Relaxed crystal structures

Na4PoO5 (P-1), relaxed in r2SCAN:
{"group": "P-1", "cell": {"a": 5.775, "b": 8.698, "c": 5.755, "alpha": 101.62, "beta": 101.82, "gamma": 108.73}, "sites": [["Po", "2i", 0.2029, 0.2072, 0.106], ["Na", "2i", 0.8023, 0.3068, 0.4209], ["Na", "2i", 0.3981, 0.4006, 0.7033], ["Na", "2i", 0.586, 0.0999, 0.7869], ["Na", "1c", 0, 0.5, 0], ["Na", "1b", 0, 0, 0.5], ["O", "2i", 0.5434, 0.3222, 0.0551], ["O", "2i", 0.1826, 0.4144, 0.3217], ["O", "2i", 0.3772, 0.1546, 0.4077], ["O", "2i", 0.0147, 0.2433, 0.795], ["O", "2i", 0.8358, 0.0397, 0.1211]]}

Na4TeO5 (I4/m), relaxed in r2SCAN:
{"group": "I4/m", "cell": {"a": 7.623, "c": 4.317}, "sites": [["Na", "8h", 0.2018, 0.3816, 0], ["Te", "2a", 0, 0, 0], ["O", "2b", 0, 0, 0.5], ["O", "8h", 0.0675, 0.7595, 0]]}

Rb4TeO5 (P-1), relaxed in r2SCAN:
{"group": "P-1", "cell": {"a": 6.691, "b": 9.747, "c": 6.731, "alpha": 100.1, "beta": 105.29, "gamma": 110.39}, "sites": [["Te", "2i", 0.1802, 0.1846, 0.0959], ["Rb", "2i", 0.7965, 0.2875, 0.4104], ["Rb", "2i", 0.4046, 0.4032, 0.7044], ["Rb", "2i", 0.5731, 0.0979, 0.7911], ["Rb", "1c", 0, 0.5, 0], ["Rb", "1b", 0, 0, 0.5], ["O", "2i", 0.4675, 0.286, 0.0637], ["O", "2i", 0.1591, 0.3537, 0.2722], ["O", "2i", 0.3391, 0.1495, 0.3518], ["O", "2i", 0.0272, 0.2241, 0.8407], ["O", "2i", 0.8684, 0.0301, 0.0882]]}

K4TeO5 (P-1), relaxed in r2SCAN:
{"group": "P-1", "cell": {"a": 6.394, "b": 9.379, "c": 6.398, "alpha": 100.19, "beta": 104.94, "gamma": 109.97}, "sites": [["Te", "2i", 0.1854, 0.1897, 0.0983], ["K", "2i", 0.7995, 0.2862, 0.4121], ["K", "2i", 0.4047, 0.4038, 0.7049], ["K", "2i", 0.5705, 0.0968, 0.7884], ["K", "1c", 0, 0.5, 0], ["K", "1b", 0, 0, 0.5], ["O", "2i", 0.4832, 0.2931, 0.0626], ["O", "2i", 0.1656, 0.3667, 0.2821], ["O", "2i", 0.3481, 0.1511, 0.3664], ["O", "2i", 0.0235, 0.2283, 0.8291], ["O", "2i", 0.862, 0.0322, 0.0941]]}

Na4TeO5 (I4), relaxed in r2SCAN:
{"group": "I4", "cell": {"a": 7.235, "c": 4.829}, "sites": [["Na", "8c", 0.0953, 0.3005, 0], ["Te", "2a", 0, 0, 0.46], ["O", "2a", 0, 0, 0.0722], ["O", "8c", 0.0777, 0.2496, 0.5166]]}

MgZn4O5 (I-4), relaxed in r2SCAN:
{"group": "I-4", "cell": {"a": 7.198, "c": 4.554}, "sites": [["Mg", "2a", 0, 0, 0], ["Zn", "8g", 0.1999, 0.4, 0.0017], ["O", "2d", 0, 0.5, 0.75], ["O", "8g", 0.0998, 0.1988, 0.2491]]}

MgZn4O5 (I4/m), relaxed in r2SCAN:
{"group": "I4/m", "cell": {"a": 6.732, "c": 4.253}, "sites": [["Zn", "8h", 0.1997, 0.4021, 0], ["Mg", "2a", 0, 0, 0], ["O", "2b", 0, 0, 0.5], ["O", "8h", 0.0978, 0.703, 0]]}

MgZn4O5 (P21), relaxed in r2SCAN:
{"group": "P2_1", "cell": {"a": 5.614, "b": 5.192, "c": 8.575, "beta": 109.1}, "sites": [["Mg", "2a", 0.7343, 0, 0.8001], ["Zn", "2a", 0.9315, 0.0006, 0.2004], ["Zn", "2a", 0.1345, -0.002, 0.5998], ["Zn", "2a", 0.3345, 0.0002, -0.0001], ["Zn", "2a", 0.5318, 0.0005, 0.3998], ["O", "2a", 0.7345, 0.3801, 0.8003], ["O", "2a", 0.9337, 0.382, 0.2], ["O", "2a", 0.1342, 0.3803, 0.5997], ["O", "2a", 0.3328, 0.3819, 0.0009], ["O", "2a", 0.5314, 0.3817, 0.3991]]}
